Relaxed structures from a DFT study of the reaction Pt(MeCp)Me3 → C9H15Pt* + H* (dissociative adsorption) on Ir(111), with a quarter layer of O in fcc hollows (2×2)

They can include metastable forms and reference structures, such as a clean host or a free molecule. Learned potentials proposed many of the starting structures, and made any amorphous part.

A slab (C9H16Ir64O4Pt), relaxed in r2SCAN+rVV10 with the first 32 atoms held:
94
Lattice="10.8437 0 0 -5.4218 9.3909 0 0 0 27.5" pbc="T T F"
Ir 0 1.565 6
Ir 2.711 1.565 6
Ir 5.422 1.565 6
Ir 8.133 1.565 6
Ir -1.355 3.913 6
Ir 1.355 3.913 6
Ir 4.066 3.913 6
Ir 6.777 3.913 6
Ir -2.711 6.261 6
Ir 0 6.261 6
Ir 2.711 6.261 6
Ir 5.422 6.261 6
Ir -4.066 8.608 6
Ir -1.355 8.608 6
Ir 1.355 8.608 6
Ir 4.066 8.608 6
Ir 1.355 0.783 8.213
Ir 4.066 0.783 8.213
Ir 6.777 0.783 8.213
Ir 9.488 0.783 8.213
Ir 0 3.13 8.213
Ir 2.711 3.13 8.213
Ir 5.422 3.13 8.213
Ir 8.133 3.13 8.213
Ir -1.356 5.478 8.213
Ir 1.355 5.478 8.213
Ir 4.066 5.478 8.213
Ir 6.777 5.478 8.213
Ir -2.711 7.826 8.213
Ir 0 7.826 8.213
Ir 2.711 7.826 8.213
Ir 5.422 7.826 8.213
Ir 1.352 2.348 10.404
Ir 6.774 2.345 10.403
Ir -1.358 2.352 10.378
Ir 4.066 2.352 10.377
Ir -2.708 4.694 10.38
Ir -0.003 4.698 10.381
Ir 2.714 4.696 10.381
Ir 5.419 4.695 10.38
Ir -4.067 7.045 10.379
Ir -1.355 7.047 10.4
Ir 4.061 7.046 10.401
Ir 1.355 7.054 10.403
Ir -5.421 9.388 10.379
Ir -2.714 9.388 10.378
Ir 0.009 9.387 10.398
Ir 2.702 9.388 10.398
Ir 0.058 1.594 12.639
Ir 2.656 1.594 12.635
Ir 5.473 1.612 12.622
Ir 8.083 1.612 12.622
Ir 1.358 3.829 12.636
Ir -1.351 3.912 12.561
Ir 4.068 3.911 12.56
Ir 6.78 3.856 12.64
Ir -2.66 6.289 12.639
Ir -0.067 6.285 12.622
Ir 2.782 6.285 12.627
Ir 5.374 6.289 12.635
Ir -1.369 8.548 12.611
Ir 4.082 8.544 12.616
Ir -4.064 8.607 12.56
Ir 1.357 8.606 12.686
O 1.358 5.457 13.824
O 4.07 0.788 13.85
O 9.488 0.785 13.85
O 6.78 5.479 13.859
H 6.742 0.419 14.927
C 1.327 8.714 14.943
H -0.862 8.284 15.36
H 3.514 8.331 15.394
C 0.169 7.995 15.505
C 2.489 8.016 15.518
H -0.226 4.919 15.954
C 0.601 6.847 16.174
C 2.051 6.878 16.195
H 2.683 6.114 16.625
C -0.248 5.739 16.68
H -1.285 6.054 16.796
H 5.141 1.411 17.227
H 8.451 1.311 17.378
Pt 1.305 8.768 17.372
H 0.119 5.349 17.632
C 5.312 0.703 18.042
C 8.178 0.598 18.161
H 4.385 0.169 18.255
H 9.051 0 18.424
H 5.636 1.241 18.931
H 7.83 1.14 19.04
C 1.184 7.956 19.246
H 0.252 7.392 19.299
H 2.041 7.297 19.375
H 1.194 8.733 20.006

A slab (C9H16Ir64O4Pt), relaxed in r2SCAN+rVV10 with the first 32 atoms held:
94
Lattice="10.8437 0 0 -5.4218 9.3909 0 0 0 27.5" pbc="T T F"
Ir 0 1.565 6
Ir 2.711 1.565 6
Ir 5.422 1.565 6
Ir 8.133 1.565 6
Ir -1.355 3.913 6
Ir 1.355 3.913 6
Ir 4.066 3.913 6
Ir 6.777 3.913 6
Ir -2.711 6.261 6
Ir 0 6.261 6
Ir 2.711 6.261 6
Ir 5.422 6.261 6
Ir -4.066 8.608 6
Ir -1.355 8.608 6
Ir 1.355 8.608 6
Ir 4.066 8.608 6
Ir 1.355 0.783 8.213
Ir 4.066 0.783 8.213
Ir 6.777 0.783 8.213
Ir 9.488 0.783 8.213
Ir 0 3.13 8.213
Ir 2.711 3.13 8.213
Ir 5.422 3.13 8.213
Ir 8.133 3.13 8.213
Ir -1.356 5.478 8.213
Ir 1.355 5.478 8.213
Ir 4.066 5.478 8.213
Ir 6.777 5.478 8.213
Ir -2.711 7.826 8.213
Ir 0 7.826 8.213
Ir 2.711 7.826 8.213
Ir 5.422 7.826 8.213
Ir 1.353 2.348 10.404
Ir 6.774 2.345 10.403
Ir -1.357 2.351 10.378
Ir 4.066 2.352 10.378
Ir -2.708 4.694 10.381
Ir -0.003 4.698 10.381
Ir 2.714 4.696 10.381
Ir 5.419 4.694 10.379
Ir -4.067 7.045 10.379
Ir -1.355 7.047 10.401
Ir 4.061 7.046 10.4
Ir 1.354 7.054 10.403
Ir -5.42 9.387 10.378
Ir -2.713 9.388 10.378
Ir 0.009 9.387 10.399
Ir 2.702 9.388 10.397
Ir 0.059 1.593 12.639
Ir 2.657 1.593 12.636
Ir 5.474 1.61 12.624
Ir 8.084 1.613 12.621
Ir 1.358 3.828 12.637
Ir -1.351 3.911 12.56
Ir 4.068 3.911 12.561
Ir 6.779 3.856 12.64
Ir -2.66 6.289 12.639
Ir -0.068 6.285 12.623
Ir 2.782 6.284 12.624
Ir 5.374 6.289 12.635
Ir -1.367 8.546 12.616
Ir 4.084 8.546 12.611
Ir -4.063 8.607 12.56
Ir 1.36 8.605 12.686
O 9.488 0.787 13.849
O 1.356 5.457 13.824
O 4.07 0.785 13.852
O 6.779 5.479 13.859
H 6.813 0.413 14.928
C 1.388 8.708 14.943
H 3.58 8.279 15.344
H -0.795 8.323 15.411
C 0.231 8.008 15.527
C 2.551 7.99 15.496
H 2.983 4.931 15.915
C 2.124 6.84 16.168
C 0.674 6.871 16.198
H 0.048 6.106 16.634
C 2.979 5.731 16.663
H 4.009 6.057 16.807
H 8.49 1.369 17.198
H 5.191 1.348 17.396
Pt 1.438 8.762 17.37
H 2.599 5.311 17.596
C 8.299 0.678 18.023
H 9.213 0.128 18.25
C 5.432 0.614 18.169
H 4.538 0.036 18.409
H 7.982 1.238 18.902
H 5.783 1.129 19.062
C 1.562 7.952 19.243
H 2.471 7.351 19.28
H 0.681 7.329 19.391
H 1.6 8.731 20.001

A slab (C9H16Ir64O4Pt), relaxed in r2SCAN+rVV10 with the first 32 atoms held:
94
Lattice="10.8437 0 0 -5.4218 9.3909 0 0 0 27.5" pbc="T T F"
Ir 0 1.565 6
Ir 2.711 1.565 6
Ir 5.422 1.565 6
Ir 8.133 1.565 6
Ir -1.355 3.913 6
Ir 1.355 3.913 6
Ir 4.066 3.913 6
Ir 6.777 3.913 6
Ir -2.711 6.261 6
Ir 0 6.261 6
Ir 2.711 6.261 6
Ir 5.422 6.261 6
Ir -4.066 8.608 6
Ir -1.355 8.608 6
Ir 1.355 8.608 6
Ir 4.066 8.608 6
Ir 1.355 0.783 8.213
Ir 4.066 0.783 8.213
Ir 6.777 0.783 8.213
Ir 9.488 0.783 8.213
Ir 0 3.13 8.213
Ir 2.711 3.13 8.213
Ir 5.422 3.13 8.213
Ir 8.133 3.13 8.213
Ir -1.356 5.478 8.213
Ir 1.355 5.478 8.213
Ir 4.066 5.478 8.213
Ir 6.777 5.478 8.213
Ir -2.711 7.826 8.213
Ir 0 7.826 8.213
Ir 2.711 7.826 8.213
Ir 5.422 7.826 8.213
Ir 2.706 0 10.379
Ir 6.776 2.349 10.397
Ir -1.355 2.351 10.381
Ir 1.354 2.351 10.399
Ir 4.066 2.351 10.386
Ir -2.707 4.695 10.38
Ir -0.004 4.694 10.38
Ir 2.713 4.694 10.389
Ir 5.419 4.694 10.387
Ir -4.068 7.047 10.379
Ir -1.358 7.044 10.401
Ir 1.355 7.047 10.38
Ir 4.063 7.043 10.399
Ir -5.42 9.39 10.38
Ir 0.003 9.388 10.38
Ir 2.708 9.389 10.381
Ir 0.063 1.601 12.637
Ir 2.64 1.599 12.63
Ir 5.493 1.594 12.632
Ir 8.077 1.597 12.637
Ir 1.355 3.844 12.639
Ir 6.788 3.837 12.632
Ir -1.353 3.911 12.563
Ir 4.075 3.908 12.587
Ir -2.644 6.295 12.637
Ir -0.057 6.294 12.637
Ir 2.771 6.296 12.638
Ir 5.357 6.305 12.63
Ir -1.353 8.533 12.637
Ir 4.067 8.537 12.637
Ir -4.063 8.606 12.558
Ir 1.358 8.608 12.563
O 4.052 0.783 13.822
O 9.503 0.775 13.836
O 1.36 5.476 13.842
O 6.77 5.491 13.822
H 4.304 3.771 14.636
C 4.506 3.605 15.751
C 5.779 2.889 15.927
H 5.172 0.737 15.96
C 7.352 1.185 16.032
C 5.968 1.466 15.972
C 8.052 2.439 16.035
C 7.094 3.473 15.977
H 7.301 4.532 15.968
H 7.806 0.206 16.053
H 9.124 2.563 16.068
H 3.643 3.041 16.105
H 4.514 4.608 16.177
Pt 6.756 2.335 17.986
H 4.409 1.617 18.86
H 8.583 0.759 18.978
H 7.364 4.677 18.98
H 5.599 4.418 19.055
H 5.589 0.322 19.191
C 5.414 1.398 19.227
C 6.576 3.963 19.228
C 8.198 1.718 19.324
H 8.999 2.457 19.342
H 7.786 1.605 20.326
H 5.503 1.744 20.255
H 6.662 3.684 20.276

A slab (C9H16Ir64O4Pt), relaxed in r2SCAN+rVV10 with the first 32 atoms held:
94
Lattice="10.8437 0 0 -5.4218 9.3909 0 0 0 27.5" pbc="T T F"
Ir 0 1.565 6
Ir 2.711 1.565 6
Ir 5.422 1.565 6
Ir 8.133 1.565 6
Ir -1.356 3.913 6
Ir 1.356 3.913 6
Ir 4.066 3.913 6
Ir 6.777 3.913 6
Ir -2.711 6.261 6
Ir 0 6.261 6
Ir 2.711 6.261 6
Ir 5.422 6.261 6
Ir -4.066 8.608 6
Ir -1.356 8.608 6
Ir 1.356 8.608 6
Ir 4.066 8.608 6
Ir 1.356 0.783 8.214
Ir 4.066 0.783 8.214
Ir 6.777 0.783 8.214
Ir 9.488 0.783 8.214
Ir 0 3.13 8.214
Ir 2.711 3.13 8.214
Ir 5.422 3.13 8.214
Ir 8.133 3.13 8.214
Ir -1.356 5.478 8.214
Ir 1.356 5.478 8.214
Ir 4.066 5.478 8.214
Ir 6.777 5.478 8.214
Ir -2.711 7.826 8.214
Ir 0 7.826 8.214
Ir 2.711 7.826 8.214
Ir 5.422 7.826 8.214
Ir 2.708 0.002 10.381
Ir 5.425 0.001 10.381
Ir 8.13 0 10.38
Ir -1.356 2.349 10.379
Ir 1.356 2.352 10.401
Ir 4.066 2.359 10.404
Ir 6.772 2.352 10.401
Ir -2.71 4.692 10.379
Ir -0.003 4.693 10.378
Ir 2.72 4.692 10.398
Ir 5.413 4.693 10.398
Ir -4.069 7.046 10.379
Ir -1.359 7.044 10.405
Ir 1.355 7.047 10.378
Ir 4.063 7.041 10.403
Ir -5.419 9.389 10.381
Ir 0.051 1.594 12.639
Ir 2.643 1.589 12.622
Ir 5.493 1.589 12.626
Ir 8.084 1.593 12.635
Ir 6.793 3.849 12.617
Ir -1.353 3.911 12.56
Ir 1.341 3.853 12.61
Ir -2.653 6.289 12.64
Ir -0.056 6.289 12.636
Ir 2.762 6.307 12.623
Ir 5.371 6.307 12.623
Ir -1.354 8.525 12.637
Ir -4.062 8.606 12.562
Ir 1.357 8.606 12.56
Ir 4.069 8.552 12.64
Ir 4.068 3.909 12.685
O 4.07 0.763 13.825
O 9.49 0.784 13.859
O 1.358 5.482 13.851
O 6.776 5.481 13.851
C 4.029 4.007 14.939
H 4.005 5.104 14.919
H 1.844 3.538 15.336
H 6.218 3.67 15.415
C 2.878 3.272 15.496
C 5.198 3.335 15.532
H 2.535 0.195 15.964
C 3.326 2.138 16.181
C 4.775 2.197 16.215
C 2.493 1.018 16.686
H 5.415 1.45 16.662
H 1.45 1.315 16.793
H 2.279 6.028 17.126
Pt 3.973 4.093 17.36
H 5.515 6.172 17.411
H 2.859 0.639 17.642
C 2.513 5.392 17.984
C 5.373 5.376 18.145
H 1.622 4.831 18.27
H 6.313 4.841 18.286
H 2.841 6.008 18.82
H 5.054 5.808 19.092
C 3.861 3.311 19.246
H 3.027 2.609 19.257
H 4.8 2.798 19.452
H 3.696 4.095 19.982

A slab (C9H16Ir64O4Pt), relaxed in r2SCAN+rVV10 with the first 32 atoms held:
94
Lattice="10.8437 0 0 -5.4218 9.3909 0 0 0 27.5" pbc="T T F"
Ir 0 1.565 6
Ir 2.711 1.565 6
Ir 5.422 1.565 6
Ir 8.133 1.565 6
Ir -1.355 3.913 6
Ir 1.355 3.913 6
Ir 4.066 3.913 6
Ir 6.777 3.913 6
Ir -2.711 6.261 6
Ir 0 6.261 6
Ir 2.711 6.261 6
Ir 5.422 6.261 6
Ir -4.066 8.608 6
Ir -1.355 8.608 6
Ir 1.355 8.608 6
Ir 4.066 8.608 6
Ir 1.355 0.783 8.213
Ir 4.066 0.783 8.213
Ir 6.777 0.783 8.213
Ir 9.488 0.783 8.213
Ir 0 3.13 8.213
Ir 2.711 3.13 8.213
Ir 5.422 3.13 8.213
Ir 8.133 3.13 8.213
Ir -1.356 5.478 8.213
Ir 1.355 5.478 8.213
Ir 4.066 5.478 8.213
Ir 6.777 5.478 8.213
Ir -2.711 7.826 8.213
Ir 0 7.826 8.213
Ir 2.711 7.826 8.213
Ir 5.422 7.826 8.213
Ir 2.704 0.003 10.371
Ir 10.833 0.003 10.381
Ir 4.068 2.341 10.366
Ir 6.778 2.344 10.406
Ir 9.484 2.349 10.384
Ir 1.345 2.362 10.443
Ir -2.707 4.694 10.377
Ir 0.003 4.704 10.414
Ir 2.717 4.694 10.372
Ir 5.426 4.697 10.366
Ir 1.35 7.048 10.438
Ir 4.046 7.045 10.439
Ir 6.771 7.047 10.373
Ir -1.367 7.053 10.421
Ir 0.01 9.383 10.393
Ir 2.7 9.384 10.403
Ir 4.099 3.891 12.508
Ir 0.041 1.595 12.647
Ir 2.661 1.576 12.634
Ir 5.477 1.589 12.63
Ir 8.09 1.595 12.633
Ir -1.336 3.915 12.56
Ir 1.399 3.906 12.605
Ir 6.795 3.855 12.639
Ir 2.755 6.213 12.599
Ir -2.724 6.288 12.606
Ir -0.079 6.279 12.622
Ir 5.393 6.293 12.634
Ir -4.077 8.615 12.565
Ir -1.396 8.611 12.588
Ir 4.07 8.557 12.634
Ir 1.351 8.586 12.676
O 4.075 0.826 13.883
O 9.477 0.785 13.881
O 6.755 5.455 13.891
O 2.163 5.038 14.346
H 2.947 4.573 14.679
C -0.221 6.41 14.828
C 1.317 8.502 14.804
H 0.585 5.66 14.909
H 2.218 7.943 15.068
H 6.797 0.119 15.216
C 0.1 7.803 15.217
H -2.025 5.165 15.409
C -1.519 6.119 15.453
C -0.992 8.308 15.947
C -1.991 7.274 16.077
H -1.091 9.326 16.29
H -2.951 7.385 16.561
H 2.471 6.246 17.151
Pt -0.086 6.552 17.236
H 0.422 4.013 17.26
H 2.1 7.863 17.806
C 1.851 6.802 17.859
C 0 4.661 18.032
H -1.008 4.325 18.278
H 0.625 4.62 18.923
H 2.026 6.431 18.867
C -0.616 7.187 19.107
H -1.685 7.011 19.221
H -0.391 8.25 19.175
H -0.067 6.64 19.87

A slab (C9H16Ir64O4Pt), relaxed in r2SCAN+rVV10 with the first 32 atoms held:
94
Lattice="10.8437 0 0 -5.4218 9.3909 0 0 0 27.5" pbc="T T F"
Ir 0 1.565 6
Ir 2.711 1.565 6
Ir 5.422 1.565 6
Ir 8.133 1.565 6
Ir -1.355 3.913 6
Ir 1.355 3.913 6
Ir 4.066 3.913 6
Ir 6.777 3.913 6
Ir -2.711 6.261 6
Ir 0 6.261 6
Ir 2.711 6.261 6
Ir 5.422 6.261 6
Ir -4.066 8.608 6
Ir -1.355 8.608 6
Ir 1.355 8.608 6
Ir 4.066 8.608 6
Ir 1.355 0.783 8.213
Ir 4.066 0.783 8.213
Ir 6.777 0.783 8.213
Ir 9.488 0.783 8.213
Ir 0 3.13 8.213
Ir 2.711 3.13 8.213
Ir 5.422 3.13 8.213
Ir 8.133 3.13 8.213
Ir -1.356 5.478 8.213
Ir 1.355 5.478 8.213
Ir 4.066 5.478 8.213
Ir 6.777 5.478 8.213
Ir -2.711 7.826 8.213
Ir 0 7.826 8.213
Ir 2.711 7.826 8.213
Ir 5.422 7.826 8.213
Ir 2.704 0.003 10.371
Ir 10.833 0.003 10.381
Ir 4.068 2.34 10.366
Ir 6.777 2.343 10.406
Ir 9.484 2.349 10.384
Ir 1.345 2.362 10.443
Ir -2.707 4.694 10.377
Ir 0.002 4.704 10.415
Ir 2.718 4.694 10.372
Ir 5.427 4.697 10.366
Ir 1.35 7.047 10.438
Ir 4.046 7.044 10.44
Ir 6.77 7.047 10.373
Ir -1.367 7.054 10.422
Ir 0.01 9.383 10.393
Ir 2.7 9.384 10.404
Ir 4.1 3.891 12.508
Ir 0.04 1.595 12.647
Ir 2.661 1.576 12.633
Ir 5.477 1.588 12.63
Ir 8.091 1.594 12.633
Ir -1.336 3.915 12.561
Ir 1.4 3.906 12.605
Ir 6.795 3.855 12.64
Ir 2.755 6.213 12.599
Ir -2.724 6.288 12.606
Ir -0.079 6.279 12.622
Ir 5.394 6.292 12.634
Ir -4.076 8.615 12.565
Ir -1.395 8.612 12.588
Ir 4.071 8.557 12.633
Ir 1.352 8.585 12.676
O 4.074 0.826 13.884
O 9.478 0.784 13.882
O 6.755 5.455 13.892
O 2.162 5.041 14.347
H 2.945 4.577 14.682
C -0.225 6.412 14.828
C 1.327 8.494 14.804
H 0.574 5.654 14.907
H 2.225 7.927 15.063
H 6.816 0.109 15.22
C 0.106 7.802 15.217
H -2.041 5.182 15.406
C -1.527 6.131 15.451
C -0.981 8.315 15.949
C -1.99 7.29 16.077
H -1.071 9.333 16.292
H -2.948 7.409 16.56
H 2.463 6.307 17.124
Pt -0.1 6.549 17.239
H 0.518 4.036 17.311
C 1.833 6.787 17.879
H 2.062 7.854 17.919
C -0.024 4.655 18.031
H -1.037 4.271 18.151
H 2.02 6.332 18.85
H 0.492 4.632 18.99
C -0.67 7.159 19.106
H -0.655 8.248 19.114
H -1.678 6.786 19.284
H 0.008 6.771 19.864

A slab (C9H16Ir64O4Pt), relaxed in r2SCAN+rVV10 with the first 32 atoms held:
94
Lattice="10.8437 0 0 -5.4218 9.3909 0 0 0 27.5" pbc="T T F"
Ir 0 1.565 6
Ir 2.711 1.565 6
Ir 5.422 1.565 6
Ir 8.133 1.565 6
Ir -1.355 3.913 6
Ir 1.355 3.913 6
Ir 4.066 3.913 6
Ir 6.777 3.913 6
Ir -2.711 6.261 6
Ir 0 6.261 6
Ir 2.711 6.261 6
Ir 5.422 6.261 6
Ir -4.066 8.608 6
Ir -1.355 8.608 6
Ir 1.355 8.608 6
Ir 4.066 8.608 6
Ir 1.355 0.783 8.213
Ir 4.066 0.783 8.213
Ir 6.777 0.783 8.213
Ir 9.488 0.783 8.213
Ir 0 3.13 8.213
Ir 2.711 3.13 8.213
Ir 5.422 3.13 8.213
Ir 8.133 3.13 8.213
Ir -1.356 5.478 8.213
Ir 1.355 5.478 8.213
Ir 4.066 5.478 8.213
Ir 6.777 5.478 8.213
Ir -2.711 7.826 8.213
Ir 0 7.826 8.213
Ir 2.711 7.826 8.213
Ir 5.422 7.826 8.213
Ir 2.704 0.003 10.371
Ir 10.833 0.003 10.381
Ir 4.068 2.34 10.366
Ir 6.778 2.344 10.406
Ir 9.484 2.349 10.384
Ir 1.345 2.362 10.442
Ir -2.707 4.694 10.377
Ir 0.003 4.704 10.414
Ir 2.718 4.694 10.372
Ir 5.427 4.697 10.366
Ir 1.35 7.047 10.439
Ir 4.046 7.045 10.44
Ir 6.77 7.047 10.373
Ir -1.367 7.054 10.422
Ir 0.01 9.383 10.393
Ir 2.699 9.384 10.404
Ir 4.1 3.891 12.508
Ir 0.041 1.595 12.646
Ir 2.661 1.576 12.633
Ir 5.478 1.589 12.63
Ir 8.09 1.595 12.633
Ir -1.336 3.915 12.561
Ir 1.4 3.906 12.604
Ir 6.795 3.856 12.64
Ir 2.755 6.213 12.6
Ir -2.724 6.288 12.606
Ir -0.079 6.279 12.623
Ir 5.393 6.293 12.634
Ir -4.077 8.615 12.565
Ir -1.396 8.611 12.588
Ir 4.071 8.557 12.634
Ir 1.351 8.586 12.677
O 4.075 0.827 13.883
O 9.478 0.785 13.882
O 6.756 5.456 13.892
O 2.162 5.035 14.345
H 2.945 4.569 14.678
C -0.219 6.411 14.83
C 1.322 8.502 14.805
H 0.586 5.66 14.912
H 2.222 7.941 15.068
H 6.804 0.118 15.217
C 0.103 7.804 15.218
H -2.026 5.171 15.413
C -1.518 6.124 15.454
C -0.988 8.313 15.946
C -1.99 7.281 16.075
H -1.086 9.332 16.287
H -2.951 7.394 16.555
H 2.456 6.135 17.205
Pt -0.091 6.559 17.24
H 0.28 3.993 17.264
H 2.145 7.815 17.721
C 1.852 6.773 17.857
C -0.041 4.675 18.055
H -1.042 4.399 18.389
H 0.655 4.612 18.891
H 2.003 6.478 18.895
C -0.578 7.248 19.103
H -1.664 7.317 19.147
H -0.126 8.231 19.234
H -0.217 6.568 19.872

A slab (C9H16Ir64O4Pt), relaxed in r2SCAN+rVV10 with the first 32 atoms held:
94
Lattice="10.8437 0 0 -5.4218 9.3909 0 0 0 27.5" pbc="T T F"
Ir 0 1.565 6
Ir 2.711 1.565 6
Ir 5.422 1.565 6
Ir 8.133 1.565 6
Ir -1.356 3.913 6
Ir 1.356 3.913 6
Ir 4.066 3.913 6
Ir 6.777 3.913 6
Ir -2.711 6.261 6
Ir 0 6.261 6
Ir 2.711 6.261 6
Ir 5.422 6.261 6
Ir -4.066 8.608 6
Ir -1.356 8.608 6
Ir 1.356 8.608 6
Ir 4.066 8.608 6
Ir 1.356 0.783 8.214
Ir 4.066 0.783 8.214
Ir 6.777 0.783 8.214
Ir 9.488 0.783 8.214
Ir 0 3.13 8.214
Ir 2.711 3.13 8.214
Ir 5.422 3.13 8.214
Ir 8.133 3.13 8.214
Ir -1.356 5.478 8.214
Ir 1.356 5.478 8.214
Ir 4.066 5.478 8.214
Ir 6.777 5.478 8.214
Ir -2.711 7.826 8.214
Ir 0 7.826 8.214
Ir 2.711 7.826 8.214
Ir 5.422 7.826 8.214
Ir 2.709 0.012 10.428
Ir 5.42 0.005 10.373
Ir 1.363 2.344 10.434
Ir 4.055 2.344 10.421
Ir -1.354 2.352 10.374
Ir 6.768 2.356 10.394
Ir 0 4.692 10.377
Ir 2.716 4.686 10.388
Ir 5.409 4.695 10.39
Ir 8.126 4.696 10.371
Ir -1.365 7.045 10.39
Ir 1.357 7.046 10.378
Ir 4.064 7.044 10.401
Ir -4.073 7.056 10.401
Ir -5.407 9.389 10.401
Ir 2.706 9.389 10.374
Ir -0.017 1.615 12.599
Ir 5.51 1.612 12.624
Ir 8.065 1.607 12.629
Ir -1.376 3.925 12.555
Ir 1.316 3.909 12.602
Ir 4.06 3.923 12.623
Ir 6.774 3.852 12.629
Ir -2.65 6.29 12.623
Ir -0.052 6.287 12.638
Ir 2.751 6.296 12.635
Ir 5.358 6.296 12.617
Ir -1.33 8.497 12.608
Ir 1.357 8.611 12.55
Ir 4.052 8.551 12.626
Ir -4.069 8.62 12.665
Ir 2.579 1.653 12.825
O 4.151 0.719 13.778
O 9.432 0.784 13.85
O 6.784 5.481 13.843
O 1.344 5.502 13.876
H 4.08 3.949 14.21
C 2.117 1.856 14.902
H -2.888 8.287 14.872
C -3.909 8.689 14.896
H 1.624 2.797 15.149
C 1.303 0.705 15.324
H 3.117 1.85 15.338
H 5.793 6.842 15.535
C 5.892 7.915 15.59
C 0.135 0.746 16.1
C 5.041 8.798 16.254
H -0.336 1.647 16.462
H 4.131 8.533 16.771
H 4.145 0.251 17.036
H -2.346 6.661 17.278
Pt -3.717 8.856 17.313
C 3.439 0.416 17.854
H 3.239 1.485 17.952
C -2.929 7.123 18.079
H 7.103 6.455 18.369
H 3.863 0.035 18.782
H -2.283 7.308 18.937
C -4.342 9.243 19.222
H 0.803 0.905 19.272
H 5.639 8.608 19.419
H -3.552 9.031 19.938
